Relaxed structures from a DFT study of the Σ57 (774)[1-10] symmetric tilt grain boundary in bcc Ta

They can include metastable forms and reference structures, such as a clean host or a free molecule. Learned potentials proposed many of the starting structures, and made any amorphous part.

One form of the boundary (Ta86), relaxed in r2SCAN:
86
Lattice="4.6737 0 0 2.3369 12.4754 0 0 0 26.8962" pbc="T T T"
Ta 3.505 0.459 0.353
Ta 3.505 5.906 0.621
Ta 3.505 11.419 0.869
Ta 1.168 4.364 1.305
Ta 5.842 9.869 1.522
Ta 3.505 2.834 1.903
Ta 3.505 8.325 2.066
Ta 1.168 1.377 2.6
Ta 5.842 6.8 2.802
Ta 5.842 12.293 3.107
Ta 3.505 5.217 3.347
Ta 3.505 10.813 3.52
Ta 1.168 3.762 4.267
Ta 5.842 9.216 4.36
Ta 3.505 2.125 4.622
Ta 3.505 7.609 4.671
Ta 1.168 0.79 5.958
Ta 3.505 4.66 5.958
Ta 5.842 6.297 5.958
Ta 3.505 10.18 5.958
Ta 5.842 11.719 5.958
Ta 3.505 7.609 7.245
Ta 3.505 2.125 7.295
Ta 1.168 3.762 7.65
Ta 5.842 9.216 7.557
Ta 3.505 10.813 8.397
Ta 3.505 5.217 8.57
Ta 5.842 12.293 8.809
Ta 5.842 6.8 9.114
Ta 1.168 1.377 9.316
Ta 3.505 8.325 9.85
Ta 3.505 2.834 10.014
Ta 5.842 9.869 10.395
Ta 1.168 4.364 10.612
Ta 3.505 11.419 11.047
Ta 3.505 5.906 11.296
Ta 3.505 0.459 11.564
Ta 5.842 7.453 11.929
Ta 1.168 1.966 12.188
Ta 3.505 8.979 12.576
Ta 3.505 3.496 12.789
Ta 5.842 10.509 13.177
Ta 1.168 5.023 13.436
Ta 3.505 12.016 13.801
Ta 3.505 6.57 14.069
Ta 3.505 1.056 14.318
Ta 5.842 8.112 14.753
Ta 1.168 2.606 14.97
Ta 3.505 9.641 15.351
Ta 3.505 4.15 15.514
Ta 5.842 11.099 16.049
Ta 1.168 5.675 16.25
Ta 1.168 0.182 16.555
Ta 3.505 7.259 16.795
Ta 3.505 1.663 16.968
Ta 5.842 8.713 17.715
Ta 1.168 3.259 17.808
Ta 3.505 4.867 18.12
Ta 3.505 10.35 18.07
Ta 1.168 0.757 19.406
Ta 3.505 2.295 19.406
Ta 1.168 6.179 19.406
Ta 3.505 7.815 19.406
Ta 5.842 11.686 19.406
Ta 3.505 4.867 20.693
Ta 3.505 10.35 20.743
Ta 1.168 3.259 21.005
Ta 5.842 8.713 21.098
Ta 3.505 1.663 21.845
Ta 3.505 7.259 22.018
Ta 1.168 0.182 22.258
Ta 1.168 5.675 22.562
Ta 5.842 11.099 22.764
Ta 3.505 4.15 23.298
Ta 3.505 9.641 23.462
Ta 1.168 2.606 23.843
Ta 5.842 8.112 24.06
Ta 3.505 1.056 24.495
Ta 3.505 6.57 24.744
Ta 3.505 12.016 25.012
Ta 1.168 5.023 25.377
Ta 5.842 10.509 25.636
Ta 3.505 3.496 26.024
Ta 3.505 8.979 26.237
Ta 1.168 1.966 26.625
Ta 5.842 7.453 26.884

One form of the boundary (Ta78), relaxed in r2SCAN:
78
Lattice="4.6737 0 0 2.3369 12.4754 0 0 0 24.3957" pbc="T T T"
Ta 1.168 0.474 0.284
Ta 1.168 5.909 0.689
Ta 5.842 11.386 0.93
Ta 3.505 4.379 1.296
Ta 3.505 9.842 1.437
Ta 1.168 2.914 2.014
Ta 5.842 8.325 2.175
Ta 3.505 1.355 2.513
Ta 3.505 6.752 2.732
Ta 3.505 12.339 2.907
Ta 1.168 5.305 3.662
Ta 5.842 10.733 3.751
Ta 3.505 3.667 4.014
Ta 3.505 9.138 4.059
Ta 3.505 0.778 5.347
Ta 1.168 2.326 5.347
Ta 3.505 6.199 5.347
Ta 5.842 7.832 5.347
Ta 3.505 11.707 5.347
Ta 3.505 9.138 6.635
Ta 3.505 3.667 6.68
Ta 5.842 10.733 6.943
Ta 1.168 5.305 7.033
Ta 3.505 12.339 7.787
Ta 3.505 6.752 7.962
Ta 3.505 1.355 8.181
Ta 5.842 8.325 8.52
Ta 1.168 2.914 8.68
Ta 3.505 9.842 9.257
Ta 3.505 4.379 9.398
Ta 5.842 11.386 9.764
Ta 1.168 5.909 10.005
Ta 1.168 0.474 10.41
Ta 3.505 7.43 10.701
Ta 3.505 2.004 10.914
Ta 5.842 8.959 11.35
Ta 1.168 3.516 11.542
Ta 3.505 10.471 11.978
Ta 3.505 5.045 12.191
Ta 5.842 12.002 12.482
Ta 5.842 6.566 12.887
Ta 1.168 1.089 13.128
Ta 3.505 8.097 13.494
Ta 3.505 2.633 13.635
Ta 5.842 9.561 14.212
Ta 1.168 4.15 14.372
Ta 3.505 11.12 14.711
Ta 3.505 5.723 14.93
Ta 3.505 0.136 15.105
Ta 1.168 1.743 15.949
Ta 5.842 7.171 15.86
Ta 3.505 8.808 16.212
Ta 3.505 3.337 16.257
Ta 3.505 0.768 17.545
Ta 1.168 4.643 17.545
Ta 3.505 6.276 17.545
Ta 5.842 10.15 17.545
Ta 3.505 11.697 17.545
Ta 3.505 3.337 18.833
Ta 3.505 8.808 18.878
Ta 1.168 1.743 19.141
Ta 5.842 7.171 19.23
Ta 3.505 0.136 19.985
Ta 3.505 5.723 20.16
Ta 3.505 11.12 20.379
Ta 1.168 4.15 20.718
Ta 5.842 9.561 20.878
Ta 3.505 2.633 21.455
Ta 3.505 8.097 21.596
Ta 1.168 1.089 21.962
Ta 5.842 6.566 22.203
Ta 5.842 12.002 22.608
Ta 3.505 5.045 22.899
Ta 3.505 10.471 23.112
Ta 1.168 3.516 23.548
Ta 5.842 8.959 23.74
Ta 3.505 2.004 24.176
Ta 3.505 7.43 24.389

One form of the boundary (Ta82), relaxed in r2SCAN:
82
Lattice="4.6737 0 0 2.3369 12.4754 0 0 0 25.6388" pbc="T T T"
Ta 5.842 7.593 0.016
Ta 3.505 0.574 0.267
Ta 3.505 6.065 0.572
Ta 3.505 11.503 0.923
Ta 1.168 4.524 1.163
Ta 5.842 9.976 1.584
Ta 3.505 2.982 1.731
Ta 3.505 8.489 2.253
Ta 1.168 1.446 2.419
Ta 5.842 6.968 2.79
Ta 5.842 12.374 3.005
Ta 3.505 5.474 3.217
Ta 3.505 10.904 3.833
Ta 1.168 3.878 3.975
Ta 5.842 9.295 4.333
Ta 3.505 2.285 4.371
Ta 3.505 7.864 5.391
Ta 1.168 0.874 5.536
Ta 3.505 4.754 5.65
Ta 5.842 6.311 5.609
Ta 5.842 11.73 5.626
Ta 3.505 2.041 6.95
Ta 5.842 9.015 6.998
Ta 1.168 3.644 7.128
Ta 3.505 10.629 7.121
Ta 3.505 5.198 8.124
Ta 5.842 12.098 8.236
Ta 5.842 6.682 8.476
Ta 1.168 1.223 8.743
Ta 3.505 8.271 8.931
Ta 3.505 2.718 9.54
Ta 5.842 9.719 9.672
Ta 1.168 4.266 10.049
Ta 3.505 11.254 10.253
Ta 3.505 5.821 10.704
Ta 3.505 0.306 10.942
Ta 5.842 7.346 11.226
Ta 1.168 1.844 11.596
Ta 3.505 8.853 11.805
Ta 3.505 3.371 12.245
Ta 5.842 10.382 12.442
Ta 1.168 4.883 12.835
Ta 3.505 11.901 13.087
Ta 3.505 6.41 13.392
Ta 3.505 0.972 13.743
Ta 5.842 7.952 13.982
Ta 1.168 2.5 14.404
Ta 3.505 9.493 14.55
Ta 3.505 3.986 15.073
Ta 5.842 11.03 15.238
Ta 1.168 5.507 15.609
Ta 1.168 0.101 15.825
Ta 3.505 7.002 16.036
Ta 3.505 1.572 16.652
Ta 5.842 8.597 16.794
Ta 1.168 3.18 17.153
Ta 3.505 10.191 17.191
Ta 3.505 4.612 18.211
Ta 1.168 0.746 18.445
Ta 1.168 6.164 18.428
Ta 5.842 11.601 18.356
Ta 3.505 7.721 18.469
Ta 1.168 3.46 19.817
Ta 3.505 10.434 19.769
Ta 3.505 1.846 19.941
Ta 5.842 8.832 19.947
Ta 3.505 7.277 20.943
Ta 1.168 0.377 21.056
Ta 1.168 5.794 21.296
Ta 5.842 11.253 21.563
Ta 3.505 4.204 21.75
Ta 3.505 9.758 22.359
Ta 1.168 2.757 22.491
Ta 5.842 8.209 22.868
Ta 3.505 1.221 23.072
Ta 3.505 6.655 23.523
Ta 3.505 12.169 23.762
Ta 1.168 5.13 24.045
Ta 5.842 10.631 24.415
Ta 3.505 3.623 24.625
Ta 3.505 9.105 25.065
Ta 1.168 2.094 25.261

One form of the boundary (Ta158), relaxed in r2SCAN:
158
Lattice="9.3474 0 0 -2.3369 12.4754 0 0 0 24.7545" pbc="T T T"
Ta 2.35 1.102 0.06
Ta 6.99 1.104 0.067
Ta 7.002 6.602 0.264
Ta 2.338 6.632 0.381
Ta 2.332 12.075 0.745
Ta 7.009 12.078 0.737
Ta 0.017 5.046 0.998
Ta 4.651 5.048 0.96
Ta 0.049 10.555 1.32
Ta 4.617 10.561 1.32
Ta 2.34 3.514 1.525
Ta 6.999 3.502 1.518
Ta 7.003 9.117 1.759
Ta 2.335 9.068 2.088
Ta -0.001 2.002 2.298
Ta 4.668 2.021 2.304
Ta -0.01 7.486 2.527
Ta 4.679 7.486 2.505
Ta 2.329 0.422 2.82
Ta 7.009 0.429 2.828
Ta 7.003 5.917 2.894
Ta 2.341 6.013 3.005
Ta 7.007 11.475 3.704
Ta 2.335 11.477 3.819
Ta 0.009 4.44 3.924
Ta 4.662 4.444 3.923
Ta 2.34 2.824 4.133
Ta 7.003 2.84 4.142
Ta 0.071 9.856 4.078
Ta 4.593 9.857 4.075
Ta 7.003 8.399 4.197
Ta 7.014 5.549 5.445
Ta -0.002 1.578 5.5
Ta 4.678 1.612 5.537
Ta 2.335 5.475 5.47
Ta 0.005 7.081 5.497
Ta 4.668 7.076 5.497
Ta 0.01 12.441 5.471
Ta 4.666 12.449 5.469
Ta 2.338 8.617 5.724
Ta 2.341 2.973 6.737
Ta 7.013 3.011 6.731
Ta 7.014 8.552 6.677
Ta 0.054 10.022 6.869
Ta 4.628 10.019 6.868
Ta 0.015 4.59 7.125
Ta 4.666 4.597 7.135
Ta 2.343 11.636 7.283
Ta 7.012 11.65 7.327
Ta 2.348 6.172 7.909
Ta 7.011 6.089 8.007
Ta 2.347 0.597 8.127
Ta 7.006 0.607 8.119
Ta 0.014 7.668 8.403
Ta 4.67 7.663 8.424
Ta 0.003 2.144 8.673
Ta 4.676 2.165 8.681
Ta 2.344 9.23 8.932
Ta 7.011 9.252 9.161
Ta 2.35 3.673 9.397
Ta 7.003 3.67 9.405
Ta 0.047 10.722 9.636
Ta 4.635 10.73 9.635
Ta 0.019 5.213 9.945
Ta 4.664 5.214 9.994
Ta 2.34 12.232 10.236
Ta 7.015 12.238 10.238
Ta 2.346 6.793 10.566
Ta 7.009 6.76 10.665
Ta 2.36 1.264 10.9
Ta 6.994 1.268 10.895
Ta 0.022 8.324 11.162
Ta 4.66 8.312 11.191
Ta 0.007 2.771 11.458
Ta 4.675 2.792 11.545
Ta 2.342 9.844 11.807
Ta 7.012 9.86 11.858
Ta 2.36 4.319 12.122
Ta 6.994 4.31 12.15
Ta 0.02 11.371 12.445
Ta 4.661 11.373 12.437
Ta 0.009 5.874 12.641
Ta 4.672 5.844 12.758
Ta 0.001 0.397 13.114
Ta 4.678 0.401 13.122
Ta 2.36 7.428 13.337
Ta 6.994 7.43 13.375
Ta 2.394 1.914 13.697
Ta 6.962 1.92 13.698
Ta 0.011 8.973 13.896
Ta 4.671 8.961 13.902
Ta 0.007 3.358 14.136
Ta 4.676 3.408 14.465
Ta 2.343 10.455 14.681
Ta 7.011 10.473 14.675
Ta 2.332 4.989 14.883
Ta 7.02 4.989 14.905
Ta 0.001 12.047 15.205
Ta 4.681 12.053 15.198
Ta 0.008 6.558 15.271
Ta 4.67 6.462 15.382
Ta 0.003 1.001 16.082
Ta 4.676 0.998 16.196
Ta 2.349 8.031 16.301
Ta 7.002 8.035 16.302
Ta 2.417 2.619 16.452
Ta 6.94 2.62 16.456
Ta 0.008 9.636 16.52
Ta 4.671 9.652 16.51
Ta 0.007 4.077 16.574
Ta 2.345 0.027 17.847
Ta 7.001 0.035 17.848
Ta -0.004 6.927 17.823
Ta 4.675 7.001 17.847
Ta 2.343 5.4 17.874
Ta 7.006 5.394 17.875
Ta 2.332 10.864 17.914
Ta 7.013 10.897 17.878
Ta 4.673 3.858 18.102
Ta -0.004 3.923 19.054
Ta -0.002 9.464 19.109
Ta 4.67 9.502 19.114
Ta 2.382 2.457 19.245
Ta 6.957 2.453 19.246
Ta 2.344 7.879 19.512
Ta 6.995 7.886 19.502
Ta -0.001 0.826 19.705
Ta 4.667 0.84 19.66
Ta 4.663 6.303 20.286
Ta -0.001 6.386 20.385
Ta 0.005 11.868 20.496
Ta 4.663 11.878 20.504
Ta 2.341 4.812 20.801
Ta 6.996 4.807 20.78
Ta 2.334 10.31 21.058
Ta 7.007 10.331 21.05
Ta 4.666 3.245 21.309
Ta 0 3.223 21.538
Ta 0.007 8.805 21.782
Ta 4.661 8.802 21.774
Ta 2.376 1.745 22.012
Ta 6.964 1.753 22.013
Ta 6.992 7.262 22.323
Ta 2.346 7.261 22.372
Ta -0.004 0.237 22.615
Ta 4.67 0.244 22.613
Ta 4.664 5.683 22.943
Ta 0.001 5.715 23.042
Ta 0.017 11.207 23.272
Ta 4.651 11.211 23.277
Ta 6.989 4.151 23.539
Ta 2.35 4.163 23.568
Ta 7.004 9.705 23.835
Ta 2.335 9.683 23.922
Ta -0.001 2.616 24.235
Ta 4.668 2.631 24.184
Ta 0.016 8.165 24.528
Ta 4.65 8.156 24.499

One form of the boundary (Ta162), relaxed in r2SCAN:
162
Lattice="9.3474 0 0 2.3369 12.4754 0 0 0 25.6203" pbc="T T T"
Ta 3.503 2.396 0.013
Ta 8.148 7.92 0.279
Ta 3.498 8.004 0.351
Ta 1.169 0.945 0.727
Ta 5.818 0.892 0.765
Ta 5.795 6.338 0.942
Ta 10.528 6.336 0.933
Ta 5.739 11.708 1.222
Ta 10.592 11.723 1.158
Ta 3.484 4.825 1.526
Ta 8.175 4.78 1.498
Ta 8.139 10.464 2.085
Ta 1.173 3.355 2.321
Ta 5.824 3.421 2.363
Ta 10.38 8.745 2.373
Ta 5.877 8.761 2.423
Ta 3.534 1.528 2.648
Ta 8.142 1.534 2.597
Ta 3.439 10.371 2.744
Ta 8.205 7.084 2.891
Ta 3.402 7.251 3.018
Ta 1.131 5.88 3.907
Ta 10.344 11.3 3.943
Ta 1.173 0.978 4.006
Ta 5.855 6.093 3.968
Ta 8.171 3.72 4.144
Ta 5.948 11.206 4.106
Ta 5.828 1.159 4.151
Ta 3.509 3.784 4.155
Ta 7.682 8.829 4.777
Ta 4.679 8.767 4.895
Ta 1.676 8.813 5.016
Ta 1.176 3.673 5.63
Ta 5.85 3.814 5.645
Ta 8.19 1.114 5.659
Ta 3.41 11.191 5.686
Ta 3.495 1.026 5.762
Ta 3.502 6.071 5.824
Ta 8.235 5.915 5.878
Ta 8.349 11.318 5.86
Ta 5.958 7.253 6.775
Ta 10.5 7.079 6.911
Ta 5.92 10.368 7.047
Ta 1.148 1.475 7.16
Ta 5.857 1.574 7.187
Ta 3.512 3.413 7.429
Ta 8.324 8.742 7.426
Ta 3.48 8.756 7.367
Ta 8.185 3.361 7.458
Ta 10.559 10.462 7.699
Ta 1.175 4.771 8.287
Ta 5.86 4.823 8.271
Ta 3.616 11.681 8.586
Ta 8.106 11.738 8.631
Ta 3.558 6.343 8.831
Ta 8.169 6.32 8.874
Ta 8.196 0.881 9.041
Ta 3.509 0.954 9.051
Ta 5.86 7.991 9.447
Ta 10.534 7.917 9.51
Ta 1.176 2.38 9.788
Ta 5.849 2.395 9.794
Ta 3.489 9.409 10.114
Ta 8.224 9.422 10.126
Ta 3.523 3.932 10.324
Ta 8.184 3.891 10.36
Ta 5.859 10.984 10.668
Ta 10.528 10.99 10.656
Ta 1.171 5.463 11.002
Ta 5.859 5.485 10.975
Ta 1.186 -0.001 11.288
Ta 8.187 12.473 11.317
Ta 3.52 7.005 11.592
Ta 8.185 6.986 11.634
Ta 3.518 1.49 11.941
Ta 8.191 1.479 11.944
Ta 5.859 8.559 12.253
Ta 10.52 8.56 12.264
Ta 5.82 3.049 12.492
Ta 1.216 3.06 12.48
Ta 3.523 10.091 12.8
Ta 8.181 10.08 12.823
Ta 3.536 4.556 13.089
Ta 8.187 4.471 13.161
Ta 10.515 11.531 13.537
Ta 5.867 11.584 13.575
Ta 1.156 6.139 13.743
Ta 5.889 6.137 13.753
Ta 1.093 0.752 13.968
Ta 5.945 0.768 14.032
Ta 3.509 7.696 14.308
Ta 8.2 7.65 14.336
Ta 3.546 2.011 14.896
Ta 10.511 9.121 15.132
Ta 1.305 3.731 15.183
Ta 5.807 3.714 15.233
Ta 5.86 9.054 15.174
Ta 3.542 10.942 15.407
Ta 8.15 10.948 15.458
Ta 8.245 2.105 15.554
Ta 3.48 5.392 15.701
Ta 8.282 5.224 15.828
Ta 10.554 6.596 16.717
Ta 1.34 1.176 16.753
Ta 5.829 6.382 16.778
Ta 10.511 11.498 16.816
Ta 5.736 1.269 16.916
Ta 8.175 8.692 16.966
Ta 3.513 8.755 16.955
Ta 5.856 11.316 16.961
Ta 4.002 3.647 17.587
Ta 7.005 3.708 17.706
Ta 10.008 3.662 17.826
Ta 10.508 8.802 18.44
Ta 8.274 1.285 18.496
Ta 5.835 8.661 18.455
Ta 3.495 11.361 18.469
Ta 8.182 6.404 18.634
Ta 8.189 11.449 18.572
Ta 3.336 1.157 18.67
Ta 3.449 6.561 18.688
Ta 5.727 5.223 19.585
Ta 1.184 5.396 19.721
Ta 5.765 2.107 19.857
Ta 5.827 10.901 19.997
Ta 10.537 11.001 19.97
Ta 3.36 3.734 20.236
Ta 8.204 3.719 20.178
Ta 8.172 9.062 20.239
Ta 3.499 9.115 20.268
Ta 1.126 2.014 20.509
Ta 5.825 7.652 21.081
Ta 10.51 7.704 21.097
Ta 3.578 0.738 21.441
Ta 8.068 0.795 21.396
Ta 8.127 6.132 21.642
Ta 3.516 6.155 21.684
Ta 8.175 11.522 21.862
Ta 3.489 11.594 21.851
Ta 5.824 4.485 22.257
Ta 1.15 4.558 22.32
Ta 5.835 10.08 22.604
Ta 10.509 10.096 22.598
Ta 3.461 3.054 22.936
Ta 8.195 3.067 22.924
Ta 8.162 8.543 23.134
Ta 3.5 8.585 23.17
Ta 1.156 1.486 23.466
Ta 5.825 1.492 23.478
Ta 5.826 6.99 23.785
Ta 10.513 7.012 23.812
Ta 3.497 0.002 24.127
Ta 8.162 0.001 24.098
Ta 3.5 5.49 24.445
Ta 8.164 5.471 24.402
Ta 3.493 10.997 24.754
Ta 8.166 10.985 24.751
Ta 1.164 3.916 25.074
Ta 5.825 3.916 25.064
Ta 5.864 9.427 25.302
Ta 10.469 9.416 25.29
Ta 8.162 2.385 25.61

The cleaved cell (Ta78, net moment 1 μB), relaxed in r2SCAN:
78
Lattice="4.6737 0 0 2.3369 12.4754 0 0 0 37.3957" pbc="T T F"
Ta 3.508 11.671 7.075
Ta 3.508 6.178 7.34
Ta 3.508 0.776 7.479
Ta 5.845 7.775 7.753
Ta 1.172 2.166 7.986
Ta 3.508 9.114 8.313
Ta 3.508 3.68 8.637
Ta 5.845 10.751 8.779
Ta 1.172 5.293 9.071
Ta 3.508 12.282 9.586
Ta 3.508 6.799 9.879
Ta 3.508 1.33 10.157
Ta 5.845 8.347 10.453
Ta 1.172 2.906 10.715
Ta 3.508 9.869 11.056
Ta 3.508 4.418 11.35
Ta 5.845 11.375 11.654
Ta 1.172 5.933 11.966
Ta 1.172 0.458 12.278
Ta 3.508 7.479 12.606
Ta 3.508 2.012 12.861
Ta 5.845 8.984 13.24
Ta 1.172 3.537 13.508
Ta 3.508 10.486 13.84
Ta 3.508 5.074 14.129
Ta 5.845 12.015 14.393
Ta 5.845 6.608 14.805
Ta 1.172 1.097 15.043
Ta 3.508 8.128 15.424
Ta 3.508 2.649 15.577
Ta 5.845 9.59 16.117
Ta 1.172 4.181 16.311
Ta 3.508 11.139 16.621
Ta 3.508 5.755 16.868
Ta 3.508 0.147 17.01
Ta 5.845 7.196 17.762
Ta 1.172 1.748 17.86
Ta 3.508 8.818 18.127
Ta 3.508 3.349 18.175
Ta 3.508 0.781 19.452
Ta 1.172 4.664 19.46
Ta 3.508 6.287 19.48
Ta 5.845 10.162 19.469
Ta 3.508 11.708 19.466
Ta 3.508 3.344 20.746
Ta 3.508 8.831 20.796
Ta 1.172 1.736 21.061
Ta 5.845 7.196 21.156
Ta 3.508 0.138 21.892
Ta 3.508 5.734 22.073
Ta 3.508 11.127 22.298
Ta 1.172 4.157 22.622
Ta 5.845 9.58 22.814
Ta 3.508 2.626 23.364
Ta 3.508 8.11 23.533
Ta 1.172 1.075 23.885
Ta 5.845 6.58 24.125
Ta 5.845 12.012 24.535
Ta 3.508 5.056 24.81
Ta 3.508 10.478 25.074
Ta 1.172 3.484 25.437
Ta 5.845 8.946 25.697
Ta 3.508 1.963 26.072
Ta 3.508 7.451 26.324
Ta 1.172 0.447 26.662
Ta 1.172 5.931 26.936
Ta 5.845 11.358 27.231
Ta 3.508 4.366 27.514
Ta 3.508 9.844 27.789
Ta 1.172 2.853 28.324
Ta 5.845 8.327 28.599
Ta 3.508 1.242 28.763
Ta 3.508 6.695 29.061
Ta 3.508 12.197 29.393
Ta 1.172 5.355 29.637
Ta 5.845 10.802 29.911
Ta 3.508 3.753 30.047
Ta 3.508 9.233 30.321

The cleaved cell (Ta78, net moment 1.1 μB), relaxed in r2SCAN:
78
Lattice="4.6737 0 0 2.3369 12.4754 0 0 0 37.3957" pbc="T T F"
Ta 3.508 11.6 6.492
Ta 3.508 0.715 6.92
Ta 1.172 2.122 7.457
Ta 3.508 9.157 7.816
Ta 3.508 3.689 8.07
Ta 5.845 10.78 8.239
Ta 1.172 5.242 8.623
Ta 3.508 12.243 9.013
Ta 3.508 6.673 9.199
Ta 3.508 1.321 9.581
Ta 5.845 8.283 9.633
Ta 1.172 2.882 10.144
Ta 3.508 9.807 10.413
Ta 3.508 4.402 10.76
Ta 5.845 11.335 11.06
Ta 1.172 5.951 11.343
Ta 1.172 0.437 11.691
Ta 3.508 7.451 11.952
Ta 3.508 1.998 12.284
Ta 5.845 8.931 12.58
Ta 1.172 3.541 12.898
Ta 3.508 10.451 13.195
Ta 3.508 5.077 13.518
Ta 5.845 11.993 13.774
Ta 5.845 6.596 14.191
Ta 1.172 1.083 14.426
Ta 3.508 8.112 14.768
Ta 3.508 2.634 14.986
Ta 5.845 9.574 15.477
Ta 1.172 4.17 15.698
Ta 3.508 11.119 15.992
Ta 3.508 5.737 16.248
Ta 3.508 0.123 16.41
Ta 1.172 1.721 17.222
Ta 5.845 7.2 17.155
Ta 3.508 8.829 17.498
Ta 3.508 3.323 17.593
Ta 1.172 4.66 18.837
Ta 3.508 6.285 18.845
Ta 5.845 10.162 18.806
Ta 3.508 11.705 18.829
Ta 3.508 0.78 18.856
Ta 3.508 3.37 20.167
Ta 3.508 8.822 20.168
Ta 1.172 1.768 20.416
Ta 5.845 7.197 20.55
Ta 3.508 0.172 21.294
Ta 3.508 5.758 21.457
Ta 3.508 11.155 21.666
Ta 1.172 4.174 22.019
Ta 5.845 9.609 22.168
Ta 3.508 2.656 22.775
Ta 3.508 8.14 22.871
Ta 1.172 1.114 23.267
Ta 5.845 6.615 23.505
Ta 5.845 12.052 23.916
Ta 3.508 5.066 24.214
Ta 3.508 10.523 24.432
Ta 1.172 3.507 24.855
Ta 5.845 9.029 25.037
Ta 3.508 1.998 25.489
Ta 3.508 7.5 25.651
Ta 1.172 0.483 26.049
Ta 1.172 5.935 26.31
Ta 5.845 11.413 26.63
Ta 3.508 4.385 26.978
Ta 3.508 9.903 27.206
Ta 1.172 2.852 27.77
Ta 5.845 8.365 27.782
Ta 3.508 1.227 28.198
Ta 3.508 6.818 28.357
Ta 3.508 12.261 28.759
Ta 1.172 5.37 29.148
Ta 5.845 10.729 29.317
Ta 3.508 3.757 29.563
Ta 3.508 9.158 29.918
Ta 5.845 7.764 30.458
Ta 3.508 6.201 30.903
